Relaxed point defects in GaAl3O6 (Cm)

Each is one defect in a periodic cell, named by the atoms that it adds and removes. Nearby atoms may have rearranged, and its site needn't be the most stable one. Unless it was free, the lattice is the bulk crystal's, which may come from another functional.

One interstitial H atom (Al30Ga10HO60, charge -1), relaxed in r2SCAN:
101
Lattice="4.584 -7.3302 5.4879 4.584 7.3302 5.4879 -2.7397 0 11.0141" pbc="T T T"
Al 1.462 -1.454 1.758
O 1.363 -0.048 3.022
Al 3.123 -2.932 3.754
Ga 0.048 0.155 4.414
H 0.996 1.465 4.678
O 2.811 -4.399 4.912
O 2.816 -1.459 4.9
O 3.014 1.467 4.887
O 2.816 4.393 4.901
O 0.371 -0.05 6.233
Al 3.226 -4.401 6.641
Al 3.227 -1.47 6.621
Al 3.27 1.467 6.625
Al 3.227 4.403 6.622
O 4.195 -5.863 6.897
O 4.183 -2.933 6.892
O 4.192 -0.015 6.915
O 4.192 2.948 6.915
O 4.183 5.866 6.892
Al 6.047 -2.943 7.247
Al 0.074 -1.479 7.279
Al 6.043 -0.007 7.255
Al 0.093 1.466 7.264
Al 6.043 2.94 7.254
O 1.892 -4.382 7.858
O 1.949 -1.48 7.895
O 1.954 1.465 7.869
O 1.949 4.412 7.895
O 5.948 -4.35 8.512
O 5.914 -1.465 8.58
O -0.031 0.003 8.627
O 5.907 1.466 8.579
O 5.914 4.398 8.58
Al 7.707 -1.465 9.243
Al 7.698 1.467 9.247
Al 1.778 -2.955 9.251
Al 1.766 -0.011 9.251
Al 1.766 2.944 9.252
O 3.372 -5.864 9.502
O 3.585 -3.027 9.567
O 3.573 -0.025 9.555
O 3.573 2.957 9.555
O 3.583 5.958 9.567
Ga 4.633 -4.555 9.903
Ga 4.567 -1.532 9.871
Ga -1.373 0.007 9.897
Ga 4.569 1.467 9.874
Ga 4.567 4.465 9.871
O 1.353 -4.382 10.418
O 1.462 -1.482 10.402
O 7.394 0.002 10.4
O 1.477 1.466 10.394
O 1.462 4.415 10.403
O 4.988 -1.473 11.64
O -0.92 0.003 11.647
O 4.99 1.466 11.639
O 4.988 4.404 11.64
O 4.958 -4.349 11.722
Al 1.85 -4.397 12.12
Al 1.86 -1.472 12.124
Al 7.81 0.004 12.129
Al 1.872 1.466 12.114
Al 1.86 4.404 12.125
O 2.799 -5.864 12.406
O 2.794 -2.934 12.425
O 2.812 -0.005 12.39
O 2.812 2.937 12.39
O 2.794 5.866 12.427
Al 4.663 -0.009 12.728
Al 4.662 2.94 12.729
Al 4.658 -2.92 12.767
Al -1.26 1.466 12.766
O 6.476 -0.017 13.347
O 0.557 -4.403 13.393
O 0.582 -1.485 13.387
O 0.587 1.465 13.372
O 0.582 4.417 13.387
O 4.553 -4.402 14.116
O 4.543 -1.482 14.073
O 4.498 1.466 14.066
O 4.543 4.414 14.073
Al 6.361 -1.444 14.739
Al 0.405 -0.012 14.74
Al 0.405 2.945 14.741
Al 6.234 1.466 14.757
O 2.219 -0.033 15.029
O 2.218 2.966 15.029
O 2.178 -5.864 15.059
O 2.189 -2.935 15.077
O 2.188 5.868 15.078
Ga 3.21 -4.404 15.386
Ga 3.244 -1.482 15.396
Ga 3.173 1.467 15.392
Ga 3.243 4.416 15.395
O 5.937 -0.016 15.907
O 3.664 -4.401 17.135
O 3.635 -1.475 17.166
O 3.605 1.466 17.159
O 3.635 4.407 17.165
Al 6.434 -0.002 17.609
O 5.141 0.005 18.882

One interstitial H atom (Al30Ga10HO60, atomic moments summing to 0.7 μB), loosely relaxed in r2SCAN:
101
Lattice="4.584 -7.3302 5.4879 4.584 7.3302 5.4879 -2.7397 0 11.0141" pbc="T T T"
Al 1.444 -1.469 1.736
O 1.354 -0.029 3.031
Al 3.113 -2.951 3.751
Ga 0.037 0.119 4.41
O 2.799 -4.403 4.906
O 2.809 -1.465 4.881
H 1.668 1.465 4.876
O 2.769 1.467 4.938
O 2.807 4.399 4.882
O 0.411 -0.02 6.216
Al 3.217 -4.401 6.631
Al 3.214 -1.47 6.607
Al 3.213 4.403 6.607
Al 3.264 1.467 6.712
O 4.183 -5.864 6.895
O 4.173 -2.932 6.885
O 4.185 -0.01 6.896
O 4.184 2.943 6.896
O 4.173 5.865 6.885
Al 6.028 -2.929 7.224
Al 6.044 -0.007 7.246
Al 6.044 2.939 7.246
Al 0.079 -1.474 7.274
Al 0.075 1.466 7.282
O 1.9 -4.388 7.866
O 1.94 -1.479 7.886
O 1.942 1.466 7.904
O 1.94 4.412 7.887
O 5.938 -4.37 8.52
O 5.906 -1.468 8.566
O -0.041 0.002 8.615
O 5.898 1.466 8.571
O 5.906 4.401 8.567
Al 1.766 -2.952 9.248
Al 7.698 -1.447 9.238
Al 7.694 1.467 9.242
Al 1.755 -0.009 9.265
Al 1.754 2.941 9.266
O 3.428 -5.864 9.512
O 3.577 -3.011 9.565
O 3.566 -0.017 9.551
O 3.566 2.949 9.551
O 3.576 5.943 9.565
Ga 4.622 -4.517 9.9
Ga 4.569 -1.517 9.868
Ga -1.38 0.001 9.894
Ga 4.575 1.466 9.883
Ga 4.567 4.449 9.868
O 1.373 -4.392 10.412
O 1.455 -1.481 10.398
O 7.383 0.005 10.393
O 1.457 1.466 10.413
O 1.455 4.413 10.399
O 4.987 -1.473 11.639
O 4.986 1.466 11.647
O 4.987 4.405 11.639
O 4.996 -4.377 11.705
O -0.934 0.002 11.651
Al 1.846 -4.4 12.121
Al 1.868 -1.479 12.113
Al 7.801 0.004 12.119
Al 1.868 1.466 12.128
Al 1.868 4.411 12.114
O 2.8 -5.864 12.401
O 2.804 -2.942 12.41
O 2.805 -0.007 12.411
O 2.805 2.94 12.411
O 2.805 5.875 12.411
Al 4.663 -0.009 12.733
Al 4.663 2.941 12.734
Al 4.663 -2.925 12.763
Al -1.281 1.466 12.754
O 0.554 -4.4 13.392
O 0.576 -1.48 13.372
O 6.484 -0.01 13.354
O 0.581 1.466 13.405
O 0.576 4.412 13.372
O 4.543 -4.401 14.104
O 4.531 -1.471 14.076
O 4.508 1.466 14.07
O 4.531 4.403 14.076
Al 6.35 -1.446 14.737
Al 0.404 -0.071 14.676
Al 6.262 1.466 14.748
Al 0.403 3.004 14.677
O 2.175 -5.864 15.058
O 2.179 -2.93 15.066
O 2.172 0.004 15.082
O 2.171 2.928 15.083
O 2.179 5.862 15.067
Ga 3.203 -4.399 15.382
Ga 3.216 -1.466 15.385
Ga 3.211 1.467 15.395
Ga 3.217 4.398 15.385
O 5.957 -0.005 15.9
O 3.65 -4.399 17.139
O 3.631 -1.466 17.151
O 3.621 1.466 17.162
O 3.631 4.398 17.151
Al 6.43 0.002 17.608
O 5.138 0.002 18.88

One interstitial H atom (Al57Ga19HO114, charge +1), relaxed in r2SCAN:
191
Lattice="-1.3699 11.7282 5.5071 10.5379 5.8641 5.4688 -3.2141 7.3302 -10.995" pbc="T T T"
Al -1.776 8.795 -9.243
O 0.079 8.787 -8.616
O -1.907 7.331 -7.907
O -1.882 10.254 -7.909
Al -0.144 7.33 -7.233
Al -0.087 10.268 -7.243
Al -0.09 13.194 -7.249
O 1.727 10.255 -6.951
Ga 2.744 11.737 -6.623
Ga -3.202 13.195 -6.603
Ga -3.206 16.128 -6.604
O -0.372 5.876 -6.097
O -0.372 8.784 -6.097
O -0.402 11.724 -6.097
O -0.412 14.661 -6.1
O 3.164 11.725 -4.857
O 3.153 14.664 -4.861
O 3.162 8.786 -4.845
O -2.784 13.196 -4.837
O -2.778 16.134 -4.835
O -2.787 19.056 -4.836
Al 0.02 5.862 -4.365
Al 0.019 8.795 -4.365
Al 0.013 11.722 -4.373
Al 5.956 13.193 -4.4
Al 0.009 14.642 -4.379
Al -0.067 17.527 -4.414
O 0.982 7.329 -4.115
O 0.972 10.26 -4.098
O 6.915 11.728 -4.122
O 0.969 13.188 -4.101
O 6.916 14.657 -4.121
O 0.949 16.126 -4.105
O 0.872 19.058 -3.966
Al 2.824 13.193 -3.759
Al 2.818 16.122 -3.764
Al 2.831 7.331 -3.731
Al 2.825 10.268 -3.745
Al -3.124 14.66 -3.735
Al -3.148 17.591 -3.734
O -1.279 5.866 -3.115
O -1.279 8.792 -3.115
O 4.667 10.262 -3.136
O -1.281 11.726 -3.114
O 4.665 13.199 -3.137
O -1.279 14.664 -3.112
O 4.664 16.137 -3.141
O -1.292 17.6 -3.108
O 4.704 19.057 -3.145
H 0.662 19.058 -2.864
O 2.697 5.863 -2.424
O 2.696 8.796 -2.423
O 2.693 11.73 -2.427
O 2.688 14.669 -2.432
O -3.257 16.133 -2.401
O 2.698 17.613 -2.436
O 2.699 20.504 -2.435
Al 4.494 8.798 -1.757
Al 4.484 11.73 -1.761
Al 4.483 14.662 -1.764
Al 4.506 17.588 -1.758
Al 4.508 20.531 -1.758
Al -1.463 7.329 -1.742
Al -1.465 10.26 -1.74
Al -1.464 13.189 -1.738
Al -1.46 16.118 -1.735
O 0.405 19.058 -1.596
O 6.299 8.796 -1.461
O 6.289 11.726 -1.462
O 6.287 14.672 -1.464
O 6.303 17.595 -1.461
O 6.305 20.525 -1.457
O 0.343 4.396 -1.438
O 0.345 7.326 -1.447
O 0.342 10.256 -1.441
O 0.341 13.19 -1.442
O 0.355 16.133 -1.445
Ga 1.37 2.93 -1.118
Ga 1.373 5.862 -1.116
Ga 1.37 8.793 -1.115
Ga 7.32 10.262 -1.136
Ga 1.368 11.723 -1.119
Ga 7.295 13.198 -1.134
Ga 1.368 14.649 -1.118
Ga 7.327 16.128 -1.136
Ga 1.418 17.556 -1.09
Ga 1.419 20.56 -1.089
O 4.176 7.331 -0.61
O -1.784 8.79 -0.589
O 4.175 10.265 -0.611
O -1.783 11.725 -0.59
O 4.173 13.199 -0.612
O -1.773 14.663 -0.59
O 4.165 16.133 -0.613
O 4.178 19.06 -0.615
O 4.165 21.986 -0.613
O 1.808 2.921 0.65
O 1.796 5.859 0.65
O 1.796 8.795 0.649
O 7.753 10.268 0.628
O 1.791 11.728 0.647
O 7.75 13.196 0.624
O 1.79 14.664 0.648
O 7.756 16.124 0.628
O 1.79 17.604 0.66
Al 4.598 4.418 1.108
Al 4.601 7.339 1.109
Al -1.353 8.794 1.129
Al 4.598 10.267 1.107
Al -1.359 11.727 1.129
Al 4.596 13.199 1.106
Al -1.356 14.659 1.133
Al 4.599 16.128 1.11
Al 4.602 19.06 1.113
Al 4.592 21.989 1.111
O -0.387 4.386 1.405
O 5.555 5.873 1.387
O -0.39 7.333 1.404
O 5.555 8.804 1.386
O -0.404 10.26 1.406
O 5.552 11.734 1.394
O -0.405 13.193 1.407
O 5.555 14.663 1.383
O -0.399 16.125 1.409
O 5.557 17.593 1.382
O 5.556 20.529 1.383
Al 1.464 7.329 1.749
Al 7.414 8.798 1.727
Al 1.451 10.261 1.745
Al 7.413 11.731 1.729
Al 1.45 13.194 1.745
Al 7.414 14.662 1.731
Al 7.416 17.592 1.731
Al 1.467 4.393 1.751
Al 1.454 16.122 1.759
O 3.308 4.393 2.375
O 3.305 7.33 2.371
O 9.256 8.797 2.354
O 3.301 10.264 2.367
O 3.3 13.195 2.367
O 3.3 16.128 2.369
O 3.305 19.06 2.374
O 1.331 5.86 3.08
O 7.278 7.332 3.057
O 1.329 8.796 3.08
O 7.279 10.266 3.059
O 1.32 11.728 3.076
O 7.278 13.193 3.06
O 1.326 14.66 3.081
O 7.279 16.125 3.059
O 7.281 19.06 3.061
Al 9.071 7.33 3.726
Al 3.124 8.789 3.729
Al 9.075 10.26 3.724
Al 3.116 11.728 3.714
Al 3.122 14.668 3.73
Al 3.126 17.595 3.748
O 4.928 5.866 4.047
O 4.923 8.797 4.047
O 4.923 14.662 4.045
O 4.929 17.593 4.045
O -1.03 10.257 4.072
O 4.91 11.73 4.078
O -1.031 13.193 4.073
Ga 5.956 7.333 4.363
Ga 5.95 10.263 4.351
Ga -0.003 11.726 4.387
Ga 5.95 13.197 4.352
Ga 5.955 16.128 4.365
Ga 5.957 19.059 4.369
O 8.75 5.863 4.875
O 8.75 8.798 4.879
O 2.798 10.271 4.878
O 8.759 11.726 4.881
O 2.8 13.185 4.878
O 2.805 16.124 4.895
O 6.331 10.276 6.134
O 6.332 13.181 6.135
O 6.369 16.122 6.135
O 6.381 19.061 6.135
Al 9.179 8.795 6.595
Al 9.222 11.724 6.589
Al 3.149 13.26 6.581
O 4.166 14.66 6.89
Al 6.145 11.729 7.234
Al 6.035 14.665 7.232
Al 6.042 17.595 7.233
O 7.881 14.65 7.855
O 7.883 17.588 7.86
O 5.905 16.119 8.563
Al 7.702 16.128 9.232
